Relaxed point defects in Ag2Ga2Se3S (C2)

Each is one defect in a periodic cell, named by the atoms that it adds and removes. Nearby atoms may have rearranged, and its site needn't be the most stable one. Unless it was free, the lattice is the bulk crystal's, which may come from another functional.

One interstitial Co atom (Ag12CoGa12S6Se18, charge +1, atomic moments summing to 1.9 μB), loosely relaxed in r2SCAN:
49
Lattice="-3.3673 9.017 -5.1589 3.3673 9.017 5.1589 5.555 0 -10.3725" pbc="T T T"
Se 3.342 7.36 -11.68
Ag 1.424 9.196 -11.699
Se 3.221 13.456 -11.725
Se 5.553 10.392 -10.371
Se 5.56 16.36 -10.326
Co 1.943 7.81 -9.554
Ag 3.6 11.971 -9.479
Ag 3.592 5.633 -9.449
Se 1.599 10.343 -8.935
Ga 5.994 8.971 -8.478
Ga 6.044 3.019 -8.439
Ga 6.01 14.955 -8.414
S 4.054 1.923 -7.978
S 3.966 7.827 -7.988
S 4.145 13.78 -7.791
Ga 2.311 14.971 -7.1
Ga 2.207 2.955 -7.047
Ga 2.229 9.02 -6.991
Se 6.659 10.32 -6.579
Se 0.542 7.365 -6.468
Se 0.593 13.366 -6.516
Ag 4.542 6.089 -6.256
Ag 4.696 11.972 -6.174
Ag -1.478 8.988 -6.112
Se 2.777 4.34 -5.168
Se 2.799 10.365 -5.111
Se 2.924 16.357 -5.125
Ag 6.981 8.892 -4.236
Ag 0.845 11.95 -4.183
Ag 0.878 5.918 -4.137
Se 4.936 7.35 -3.79
Se -1.205 10.384 -3.757
Se 4.829 13.323 -3.755
Ga 3.226 2.971 -3.231
Ga 3.253 8.97 -3.184
Ga 3.185 14.969 -3.147
S 1.362 1.786 -2.583
S 1.352 7.815 -2.571
S 1.296 13.811 -2.555
Ga -0.544 2.914 -1.928
Ga -0.492 9.014 -1.9
Ga -0.556 15.005 -1.881
Se 3.923 10.331 -1.303
Ag 1.952 5.984 -0.977
Ag 1.934 11.995 -0.956
Se 0.062 4.326 -0.05
Ag 4.293 8.878 1.006
Se 2.185 7.372 1.389
Se 2.187 13.379 1.405

One interstitial Co atom (Ag12CoGa12S6Se18, charge -1), relaxed in r2SCAN:
49
Lattice="-3.3673 9.017 -5.1589 3.3673 9.017 5.1589 5.555 0 -10.3725" pbc="T T T"
Se 3.389 7.314 -11.706
Se 3.331 13.371 -11.734
Ag 1.375 8.932 -11.343
Se 5.537 4.319 -10.375
Ag 3.66 11.906 -9.414
Ag 3.561 5.74 -9.218
Se 1.599 10.36 -9.004
Ga 6.132 2.937 -8.462
Ga 6.031 8.958 -8.48
Ga 6.082 15.05 -8.477
S 4.131 13.941 -7.959
S 4.116 7.811 -7.865
S 4.278 1.764 -7.792
Ga 2.265 9.009 -7.087
Ga 2.234 15.003 -7.15
Ga 2.287 2.744 -7.048
Se 0.573 7.352 -6.583
Se 6.733 10.34 -6.607
Ag 4.781 12.04 -6.59
Se 0.583 13.359 -6.516
Ag 4.662 5.965 -6.278
Ag -1.411 8.999 -6.11
Se 2.813 4.302 -5.25
Se 3.034 10.466 -5.329
Se 2.756 16.406 -5.24
Ag 0.879 5.876 -4.265
Ag 6.931 8.955 -4.188
Ag 1.178 11.876 -4.076
Se 4.771 13.247 -3.969
Se 4.918 7.333 -3.858
Se -1.018 10.408 -3.8
Ga 3.32 3.003 -3.276
Ga 3.275 14.999 -3.341
Ga 3.302 8.986 -3.127
Co 3.786 11.231 -3.093
S 1.367 7.767 -2.677
S 1.352 13.913 -2.598
S 1.433 1.864 -2.549
Ga -0.506 2.963 -1.959
Ga -0.474 8.934 -1.947
Ga -0.537 15.002 -1.912
Ag 1.891 5.926 -1.063
Ag 2.019 12.002 -1.127
Se 3.915 10.203 -1.001
Se 0.035 10.336 -0.042
Se -0.009 16.428 -0.022
Se 2.164 7.323 1.349
Se 2.171 13.362 1.326
Ag 4.308 8.778 1.368

One interstitial Co atom (Ag12CoGa12S6Se18, atomic moments summing to 1.1 μB), relaxed in r2SCAN:
49
Lattice="-3.3673 9.017 -5.1589 3.3673 9.017 5.1589 5.555 0 -10.3725" pbc="T T T"
Se 3.344 7.332 -11.716
Se 3.336 13.36 -11.728
Ag 1.35 8.968 -11.335
Ag 3.706 11.919 -9.407
Ag 3.63 5.819 -9.312
Se 1.624 10.381 -9.013
Ga 6.119 2.954 -8.466
Ga 6.057 8.951 -8.482
Ga 6.059 15.033 -8.47
S 4.118 13.925 -7.911
S 4.249 1.779 -7.812
S 4.148 7.8 -7.85
Ga 2.28 8.969 -7.157
Ga 2.336 2.843 -7.065
Ga 2.225 15 -7.13
Se 0.569 7.378 -6.565
Se 6.73 10.332 -6.604
Ag 4.779 12.024 -6.535
Se 0.569 13.363 -6.514
Ag 4.695 5.977 -6.24
Ag -1.436 9.013 -6.109
Se 2.937 10.446 -5.347
Se 2.824 4.333 -5.231
Se 2.77 16.386 -5.211
Ag 0.847 5.861 -4.28
Ag 6.952 8.945 -4.209
Ag 1.111 11.89 -4.098
Se 4.848 13.307 -3.91
Se 4.923 7.358 -3.836
Se -1.051 10.4 -3.796
Ga 3.316 2.997 -3.266
Ga 3.272 15.012 -3.294
Ga 3.216 8.924 -3.153
Co 3.796 11.182 -3.155
S 1.315 7.747 -2.669
S 1.417 1.859 -2.579
S 1.384 13.87 -2.574
Ga -0.515 2.96 -1.96
Ga -0.515 8.941 -1.935
Ga -0.526 14.979 -1.907
Se 3.992 10.221 -1.062
Ag 2.043 11.951 -1.112
Ag 1.893 5.933 -1.047
Se -0.006 4.318 -0.014
Se 0.055 10.33 -0.04
Se -0.003 16.407 -0.023
Se 2.155 13.352 1.33
Se 2.188 7.307 1.351
Ag 4.319 8.768 1.36

One interstitial Co atom (Ag12CoGa12S6Se18, charge +2, atomic moments summing to 2.8 μB), loosely relaxed in r2SCAN:
49
Lattice="-3.3673 9.017 -5.1589 3.3673 9.017 5.1589 5.555 0 -10.3725" pbc="T T T"
Se 3.231 7.459 -11.736
Se 3.312 13.32 -11.746
Ag 1.199 9.108 -11.402
Ag 3.629 5.945 -9.54
Ag 3.642 11.884 -9.431
Se 1.605 10.348 -8.945
Ga 6.046 2.964 -8.493
Ga 6.011 8.884 -8.466
Ga 6.072 15.044 -8.44
S 3.975 1.803 -7.997
S 4.069 13.957 -8.027
S 4.171 7.711 -7.803
Ga 2.354 8.926 -7.131
Ga 2.243 14.965 -7.038
Ga 2.267 3.009 -6.91
Se 6.712 10.392 -6.581
Ag 4.762 12.189 -6.607
Se 0.637 7.336 -6.505
Se 0.585 13.335 -6.454
Ag 4.741 5.977 -6.117
Ag -1.364 8.975 -6.098
Se 2.827 16.351 -5.169
Se 2.859 4.36 -5.07
Se 3.038 10.32 -5.136
Ag 6.937 8.631 -4.507
Co 5.48 10.921 -4.424
Ag 0.886 5.927 -4.178
Ag 1.006 11.851 -4.199
Se -1.134 10.382 -3.776
Se 4.87 7.328 -3.725
Se 5.001 13.334 -3.735
Ga 3.289 2.937 -3.157
Ga 3.214 15.014 -3.217
Ga 3.212 8.951 -3.096
S 1.389 1.774 -2.557
S 1.319 7.8 -2.564
S 1.393 13.771 -2.597
Ga -0.412 3.026 -1.913
Ga -0.535 8.992 -1.886
Ga -0.507 14.911 -1.947
Se 3.934 10.38 -1.28
Ag 1.979 6.004 -0.942
Ag 1.912 12.004 -0.92
Se 0.098 16.326 -0.072
Se 0.04 4.385 -0.001
Se 0.035 10.336 0.043
Ag 4.304 8.912 1.01
Se 2.24 7.369 1.402
Se 2.194 13.392 1.405

One interstitial B atom (Ag12BGa12S6Se18, charge +3), loosely relaxed in r2SCAN:
49
Lattice="-3.3673 9.017 -5.1589 3.3673 9.017 5.1589 5.555 0 -10.3725" pbc="T T T"
Se 3.31 7.462 -12.074
Se 3.275 13.324 -11.743
Ag 1.486 8.636 -10.762
Se 5.479 10.303 -10.42
Se 5.51 16.213 -10.418
Se 5.162 4.17 -10.345
Ag 3.599 6.628 -9.731
B 3.555 3.391 -9.361
Ag 3.735 12.066 -9.401
Se 1.698 10.446 -8.964
Se 1.962 4.462 -8.872
Ga 6.256 2.936 -8.464
Ga 5.972 8.884 -8.543
Ga 5.971 14.803 -8.522
S 4.003 2.027 -8.188
S 4.165 7.774 -7.659
S 4.222 13.66 -7.564
Ga 2.311 9.034 -7.112
Ga 2.264 14.819 -7.135
Ga 2.117 2.914 -6.927
Se 6.781 10.197 -6.682
Se 0.65 7.335 -6.52
Se 0.465 13.318 -6.54
Ag -1.499 8.79 -6.113
Ag 4.689 5.953 -6.039
Ag 5.086 11.866 -5.726
Se 2.631 16.388 -5.28
Se 2.898 10.37 -5.186
Se 2.807 4.288 -5.138
Ag 7.075 8.842 -4.283
Ag 1.018 11.976 -4.268
Ag 0.9 5.852 -4.146
Se -1.053 10.395 -3.942
Se 5.052 7.316 -3.772
Ga 3.315 8.929 -3.303
Ga 3.229 2.876 -3.236
Ga 2.81 15.44 -3.153
S 1.371 7.836 -2.752
S 1.406 1.668 -2.565
S 1.36 13.812 -2.608
Ga -0.512 2.796 -2.114
Ga -0.444 9.032 -2.04
Ga -0.59 14.911 -1.992
Se 3.83 10.312 -1.378
Ag 2.104 6.155 -1.134
Ag 1.823 11.936 -0.982
Ag 4.063 8.921 0.965
Se 2.09 7.237 1.281
Se 2.231 13.311 1.298

One interstitial B atom (Ag12BGa12S6Se18, charge +1), loosely relaxed in r2SCAN:
49
Lattice="-3.3673 9.017 -5.1589 3.3673 9.017 5.1589 5.555 0 -10.3725" pbc="T T T"
Se 2.961 7.519 -11.808
Ag 1.624 9.983 -10.806
Se 5.49 4.273 -10.392
Se 5.58 10.325 -10.279
B 1.695 7.557 -10.246
Ag 3.491 5.864 -9.765
Ag 3.652 12.056 -9.816
Ga 5.863 14.798 -8.454
Ga 5.996 2.979 -8.426
Ga 6.103 8.896 -8.38
Se 1.845 10.725 -8.394
Ga 2.161 8.287 -8.33
S 4.312 7.568 -7.893
S 4.161 1.7 -7.829
S 4.133 13.529 -7.743
Ga 2.331 14.85 -7.257
Ga 2.307 2.854 -7.048
Se 6.5 4.556 -6.675
Se 0.551 7.428 -6.692
Se 6.522 10.491 -6.618
Se 0.451 13.572 -6.465
Ag -1.461 8.985 -5.907
Ag 4.479 6.174 -5.809
Ag 4.248 11.817 -5.779
Se 2.67 9.867 -5.219
Se 3.099 16.074 -5.188
Se 2.791 4.242 -5.124
Ag 7.108 9.003 -4.53
Ag 1.268 11.876 -4.529
Ag 1.024 6.108 -4.418
Se -1.046 4.532 -3.67
Se 5.09 7.511 -3.657
Se -1.092 10.497 -3.733
Se 4.982 13.307 -3.694
Ga 3.175 3.024 -3.082
Ga 3.191 9.001 -3.133
Ga 3.172 14.752 -3.008
S 1.282 13.59 -2.612
S 1.385 1.731 -2.507
S 1.301 7.719 -2.479
Ga -0.533 2.891 -1.954
Ga -0.487 14.92 -1.951
Ga -0.367 9.147 -1.913
Se 3.895 10.38 -1.259
Ag 1.933 12.06 -0.688
Ag 1.75 6.093 -0.624
Se 0.032 16.233 0.016
Ag 4.638 8.944 0.831
Se 2.475 7.514 1.464

One interstitial B atom (Ag12BGa12S6Se18, charge -1), loosely relaxed in r2SCAN:
49
Lattice="-3.3673 9.017 -5.1589 3.3673 9.017 5.1589 5.555 0 -10.3725" pbc="T T T"
Se 3.516 13.575 -11.877
Se 3.23 7.386 -11.8
Ag 1.129 9.003 -11.626
Se 5.207 10.258 -10.465
Se 5.506 4.204 -10.417
Se 5.555 16.442 -10.343
Ag 3.624 5.925 -9.498
Ag 3.492 12.229 -9.516
Se 1.648 10.397 -9.044
Ga 6.459 2.958 -8.551
Ga 5.981 8.936 -8.622
Ga 5.928 14.948 -8.445
B 3.347 1.644 -8.022
S 4.18 7.736 -7.816
S 4.173 13.73 -7.666
S 4.773 2.358 -7.191
Ga 2.35 9.006 -7.209
Ga 2.275 14.923 -7.217
Se 6.809 10.278 -6.841
Se 0.546 7.492 -6.681
Se 0.532 13.369 -6.594
Ag 4.57 5.793 -6.203
Ag -1.488 9.045 -6.131
Se 2.709 16.419 -5.344
Se 2.631 4.22 -5.234
Se 2.86 10.235 -5.189
Ag 5.367 11.049 -4.819
Ag 0.845 5.974 -4.501
Ag 1.193 12.135 -4.314
Ag 7.03 8.956 -4.175
Se 4.857 7.255 -3.877
Se -0.799 10.39 -3.921
Se 4.922 13.441 -3.746
Ga 3.273 15.105 -3.375
Ga 3.271 2.951 -3.304
Ga 3.108 8.82 -3.234
S 1.394 1.77 -2.69
S 1.26 7.597 -2.638
S 1.408 13.998 -2.638
Ga -0.487 2.939 -2.077
Ga -0.537 8.88 -2.046
Ga -0.427 15.224 -2.017
Ga 5.223 11.714 -1.897
Se 3.238 10.429 -1.432
Ag 1.818 5.851 -0.909
Ag 1.287 12.191 -0.831
Ag 4.223 9.129 0.661
Se 2.248 7.448 1.209
Se 2.179 13.46 1.323

One interstitial B atom (Ag12BGa12S6Se18, charge -3), relaxed in r2SCAN:
49
Lattice="-3.3673 9.017 -5.1589 3.3673 9.017 5.1589 5.555 0 -10.3725" pbc="T T T"
Se 3.286 13.495 -11.86
Se 2.543 6.999 -11.063
Ag 2.792 9.671 -11.117
Se 5.588 16.267 -10.273
B 0.863 7.085 -9.866
Ag 4.042 12.066 -9.748
Ag 3.916 5.706 -9.072
Se 1.833 10.689 -8.678
Ga 6.163 2.895 -8.509
Ga 5.88 9.013 -8.447
Ga 1.718 8.296 -8.332
Ga 5.951 15.035 -8.144
S 4.042 7.846 -7.787
S 4.042 13.706 -7.826
S 4.45 1.566 -7.666
Ga 2.262 15.117 -7.322
Ga 2.437 2.603 -6.984
Se 6.534 10.5 -6.61
Se 0.518 7.307 -6.444
Ag 4.487 5.941 -6.171
Ag 4.319 12.093 -5.869
Ag -1.406 9.016 -5.82
Se 2.735 16.908 -5.773
Se 2.704 10.129 -5.326
Se 2.781 4.163 -5.151
Ag 1.363 12.117 -4.489
Ag 7.084 9.073 -4.413
Ag 0.977 5.872 -4.199
Se 5.01 7.47 -4.023
Se -0.843 10.617 -3.784
Se 5.24 13.092 -3.566
Ga 3.24 9.047 -3.339
Ga 3.502 14.832 -3.212
Ga 3.261 2.984 -3.123
S 1.497 7.754 -2.637
Ga -0.854 8.306 -2.593
S 1.441 13.797 -2.621
S 1.402 1.727 -2.529
Ga -0.522 2.892 -1.965
Ga -0.404 14.989 -1.919
Se 3.861 4.608 -1.406
Se 3.758 10.428 -1.38
Ag 1.816 6.163 -0.772
Ag 1.612 12.041 -0.781
Se -0.053 10.057 -0.18
Se 0.065 4.255 -0.052
Ag 4.236 9.001 0.876
Se 2.214 7.487 1.51
Se 2.177 13.468 1.477

One interstitial B atom (Ag12BGa12S6Se18, charge -2, atomic moments summing to 0.6 μB), loosely relaxed in r2SCAN:
49
Lattice="-3.3673 9.017 -5.1589 3.3673 9.017 5.1589 5.555 0 -10.3725" pbc="T T T"
Se 3.566 13.607 -11.863
Se 3.256 7.361 -11.768
Ag 1.15 8.935 -11.759
Se 5.203 10.276 -10.447
Ag 3.46 12.232 -9.499
Ag 3.593 5.883 -9.412
Se 1.627 10.39 -9.067
Ga 6.424 3.049 -8.578
Ga 5.997 8.953 -8.608
Ga 5.919 14.992 -8.455
B 3.398 1.483 -7.922
S 4.177 7.764 -7.812
S 4.155 13.776 -7.685
S 4.8 2.453 -7.227
Ga 2.339 9.04 -7.205
Ga 2.263 14.967 -7.183
Se 6.845 10.272 -6.818
Se 0.544 7.524 -6.655
Se 0.545 13.362 -6.571
Ag 4.544 5.705 -6.332
Ag -1.48 9.1 -6.131
Se 2.725 16.428 -5.295
Se 2.597 4.213 -5.241
Se 2.921 10.268 -5.205
Ag 5.477 10.957 -4.72
Ag 0.828 5.966 -4.48
Ag 1.226 12.109 -4.292
Ag 6.931 8.739 -4.064
Se 4.73 7.153 -3.899
Se -0.828 10.444 -3.91
Se 4.899 13.411 -3.717
Ga 3.297 15.105 -3.356
Ga 3.283 2.976 -3.314
Ga 3.104 8.839 -3.254
S 1.395 1.797 -2.709
S 1.221 7.652 -2.669
S 1.419 13.999 -2.639
Ga -0.492 2.96 -2.093
Ga -0.581 8.92 -2.043
Ga -0.388 15.245 -2.016
Ga 5.278 11.606 -1.898
Se 3.22 10.411 -1.436
Ag 1.86 5.904 -0.989
Ag 1.274 12.187 -0.877
Se -0.027 4.282 -0.109
Se 0.013 16.483 0.016
Ag 4.23 9.126 0.659
Se 2.247 7.45 1.202
Se 2.14 13.461 1.303

One interstitial B atom (Ag12BGa12S6Se18, atomic moments summing to 0.7 μB), loosely relaxed in r2SCAN:
49
Lattice="-3.3673 9.017 -5.1589 3.3673 9.017 5.1589 5.555 0 -10.3725" pbc="T T T"
Se 3.478 13.517 -11.852
Se 3.242 7.384 -11.789
Ag 1.099 8.939 -11.492
Se 5.482 4.251 -10.416
Se 5.29 10.276 -10.439
Se 5.539 16.402 -10.319
Ag 3.627 5.977 -9.479
Ag 3.527 12.184 -9.491
Se 1.659 10.375 -9.056
Ga 6.498 3.032 -8.608
Ga 5.973 8.933 -8.577
Ga 5.94 14.918 -8.418
B 3.328 1.715 -8.114
S 4.184 7.744 -7.768
S 4.18 13.708 -7.645
S 4.815 2.134 -7.296
Ga 2.338 9.003 -7.192
Ga 2.282 14.899 -7.217
Se 6.855 10.269 -6.781
Se 0.532 7.493 -6.657
Se 0.51 13.369 -6.653
Ag 4.592 5.784 -6.173
Ag -1.509 9.032 -6.081
Se 2.665 4.194 -5.296
Se 2.637 16.403 -5.339
Se 2.842 10.261 -5.188
Ag 5.341 11.127 -4.901
Ag 0.876 5.949 -4.503
Ag 1.156 12.165 -4.348
Ag 6.972 8.927 -4.21
Se 4.89 7.308 -3.856
Se -0.802 10.403 -3.901
Se 4.894 13.506 -3.793
Ga 3.218 15.14 -3.35
Ga 3.265 2.915 -3.344
Ga 3.089 8.848 -3.243
S 1.403 1.759 -2.663
S 1.26 7.614 -2.648
S 1.379 13.984 -2.641
Ga -0.464 2.954 -2.071
Ga -0.533 8.896 -2.013
Ga 5.189 11.821 -2.009
Ga -0.464 15.196 -2.003
Se 3.332 10.433 -1.435
Ag 1.834 5.873 -0.921
Ag 1.392 12.182 -0.87
Ag 4.179 9.129 0.712
Se 2.224 7.437 1.233
Se 2.195 13.451 1.323

One interstitial B atom (Ag12BGa12S6Se18, charge +2, atomic moments summing to 0.7 μB), loosely relaxed in r2SCAN:
49
Lattice="-3.3673 9.017 -5.1589 3.3673 9.017 5.1589 5.555 0 -10.3725" pbc="T T T"
Se 3.123 7.372 -11.937
Se 3.298 13.436 -11.793
Ag 1.668 9.539 -11.113
Se 5.407 4.42 -10.356
B 1.807 7.422 -10.405
Se 5.507 16.292 -10.42
Se 5.548 10.337 -10.31
Ag 3.516 11.891 -9.653
Ag 3.389 6.048 -9.535
Se 1.567 10.428 -8.744
Ga 5.889 14.774 -8.62
Ga 6.028 3.037 -8.482
Ga 6.091 8.918 -8.398
S 4.119 13.588 -7.855
S 4.182 1.808 -7.843
S 4.2 7.733 -7.791
Ga 2.35 14.873 -7.21
Ga 2.324 2.895 -7.019
Ga 2.343 8.872 -7.043
Se 6.671 10.38 -6.57
Se 0.551 7.345 -6.489
Se 0.547 13.487 -6.442
Ag -1.502 8.894 -6.135
Ag 4.658 6.017 -6.031
Ag 4.633 11.943 -6.044
Se 3.19 16.159 -5.215
Se 2.811 4.309 -5.124
Se 2.808 10.239 -5.113
Ag 7.042 8.978 -4.318
Ag 0.902 11.883 -4.276
Ag 0.905 5.952 -4.202
Se 5.046 7.387 -3.761
Se -1.207 10.388 -3.823
Se 4.989 13.275 -3.727
Ga 3.287 8.924 -3.157
Ga 3.227 3.056 -3.116
Ga 3.299 14.841 -3.069
S 1.345 7.795 -2.551
S 1.375 13.724 -2.6
S 1.391 1.888 -2.399
Ga -0.365 9.169 -1.954
Ga -0.478 14.953 -1.992
Ga -0.566 2.992 -1.889
Se 3.985 10.306 -1.296
Ag 1.794 5.961 -0.91
Ag 1.947 11.914 -0.917
Ag 4.101 9.215 1.111
Se 2.314 7.4 1.329
Se 2.233 13.38 1.363
